Relaxed structures: Cmcm TiSi2(021) on P63/mmc NiAs(10-10)

2 cells of TiSi2(021) on 3 of NiAs(10-10), with [100] along [1-210]; the film is strained by +2.0% and −1.8% in the plane and −0.3% along its normal. The learned potential PET-MAD placed the film on the substrate, for up to three pairs of terminations. DFT then relaxed up to 6 Å on each side of the interface, with the rest of the substrate held and the rest of the film rigid, and the same atoms of each slab alone.

The interface (24 As, 24 Ni, 32 Si and 16 Ti atoms), relaxed in r2SCAN+rVV10:
96
Lattice="3.5935 0 0 0 14.9975 0 0 0 38.4" pbc="T T F"
As 3.593 1.246 7.224
As 3.593 6.245 7.224
As 3.593 11.244 7.224
Ni 1.794 0.036 8.279
Ni 1.798 2.457 8.276
Ni 1.794 5.035 8.279
Ni 1.798 7.456 8.276
Ni 1.794 10.034 8.279
Ni 1.798 12.455 8.276
As 3.592 3.747 9.073
As 3.592 8.747 9.073
As 3.592 13.746 9.073
As 1.797 1.25 10.268
As 1.797 6.249 10.268
As 1.797 11.248 10.268
Ni 0.001 2.506 11.235
Ni 3.592 4.992 11.235
Ni 0.001 7.505 11.235
Ni 3.592 9.992 11.235
Ni 0.001 12.504 11.235
Ni 3.592 14.991 11.235
As 1.797 3.749 12.262
As 1.797 8.748 12.262
As 1.797 13.748 12.262
As 0 1.25 13.299
As 0 6.249 13.299
As 0 11.248 13.299
Ni 1.797 2.477 14.25
Ni 1.797 7.488 14.339
Ni 1.797 9.989 14.268
Ni 1.797 12.492 14.315
Ni 1.797 4.979 14.371
Ni 1.797 14.994 14.415
As 0 3.677 15.259
As 0 8.783 15.292
As 0 13.764 15.381
As 1.797 11.148 16.349
As 1.797 6.13 16.453
As 1.797 1.093 16.557
Ni 0.001 2.501 17.21
Ni 0 7.473 17.196
Ni 3.593 12.424 17.244
Ni 0 9.976 17.477
Ni 0.002 5.17 17.999
Ni 0.007 14.947 18.119
As 1.798 3.714 18.271
As 1.797 8.69 18.351
As 1.796 12.985 18.535
Si 1.803 0.18 19.454
Si 0.002 6.866 19.507
Si 0.002 10.142 19.866
Si 1.8 2.582 20.259
Ti 0.002 12.758 20.478
Ti 1.8 5.197 20.634
Ti 1.799 8.352 20.911
Ti 0.004 0.94 21.058
Si 1.799 10.962 21.357
Si 0.003 3.511 21.556
Si 1.8 14.084 21.764
Si 0.003 6.537 21.864
Si 0.003 8.749 22.708
Si 1.8 1.242 22.79
Si 0.003 11.801 23.009
Si 1.8 4.311 23.139
Ti 1.8 6.851 23.74
Ti 0.003 14.35 23.711
Ti 1.8 10.066 23.975
Ti 0.003 2.577 24.051
Si 1.8 12.606 24.604
Si 0.003 5.132 24.662
Si 1.799 0.662 25.038
Si 0.003 8.161 25.038
Si 1.8 2.876 25.871
Si 0.003 10.374 25.871
Si 1.8 5.935 26.235
Si 0.004 13.434 26.235
Ti 0.001 0.962 26.849
Ti 1.798 8.461 26.849
Ti 0.003 4.187 27.126
Ti 1.8 11.686 27.126
Si 0.004 6.723 27.785
Si 1.8 14.222 27.785
Si 1.797 2.212 28.195
Si 0.001 9.711 28.195
Si 1.8 4.453 28.971
Si 0.004 11.952 28.971
Si 0.004 0.08 29.41
Si 1.8 7.579 29.41
Ti 0.001 2.645 29.99
Ti 1.798 10.144 29.99
Ti 0.004 5.789 30.248
Ti 1.8 13.288 30.248
Si 1.799 0.814 30.896
Si 0.003 8.313 30.896
Si 1.8 4.21 31.282
Si 0.004 11.709 31.282

The strained slab of Cmcm TiSi2(021) alone (32 Si and 16 Ti atoms), relaxed in r2SCAN+rVV10:
48
Lattice="3.5935 0 0 0 14.9975 0 0 0 25.6" pbc="T T F"
Si 0.004 6.811 6.97
Si 1.801 14.309 6.97
Si 1.801 2.654 7.264
Si 0.004 10.153 7.264
Ti 1.801 5.194 7.968
Ti 0.004 12.692 7.968
Ti 0.004 0.818 8.277
Ti 1.801 8.317 8.277
Si 0.004 3.387 8.746
Si 1.801 10.886 8.746
Si 0.004 6.53 9.264
Si 1.801 14.029 9.264
Si 1.801 1.267 10.045
Si 0.004 8.765 10.045
Si 1.801 4.237 10.425
Si 0.004 11.736 10.425
Ti 1.801 6.799 11.094
Ti 0.004 14.298 11.094
Ti 0.004 2.508 11.386
Ti 1.801 10.007 11.386
Si 0.004 5.054 11.989
Si 1.801 12.553 11.989
Si 1.8 0.622 12.387
Si 0.004 8.12 12.387
Si 1.801 2.835 13.22
Si 0.004 10.334 13.22
Si 1.801 5.895 13.584
Si 0.005 13.393 13.584
Ti 0.002 0.921 14.198
Ti 1.799 8.42 14.198
Ti 0.004 4.146 14.475
Ti 1.801 11.645 14.475
Si 0.005 6.682 15.134
Si 1.801 14.181 15.134
Si 1.798 2.172 15.544
Si 0.002 9.67 15.544
Si 1.801 4.412 16.32
Si 0.005 11.911 16.32
Si 0.005 0.039 16.759
Si 1.801 7.538 16.759
Ti 0.002 2.604 17.339
Ti 1.799 10.103 17.339
Ti 0.005 5.748 17.597
Ti 1.801 13.247 17.597
Si 1.8 0.773 18.245
Si 0.004 8.272 18.245
Si 1.801 4.17 18.631
Si 0.005 11.668 18.631
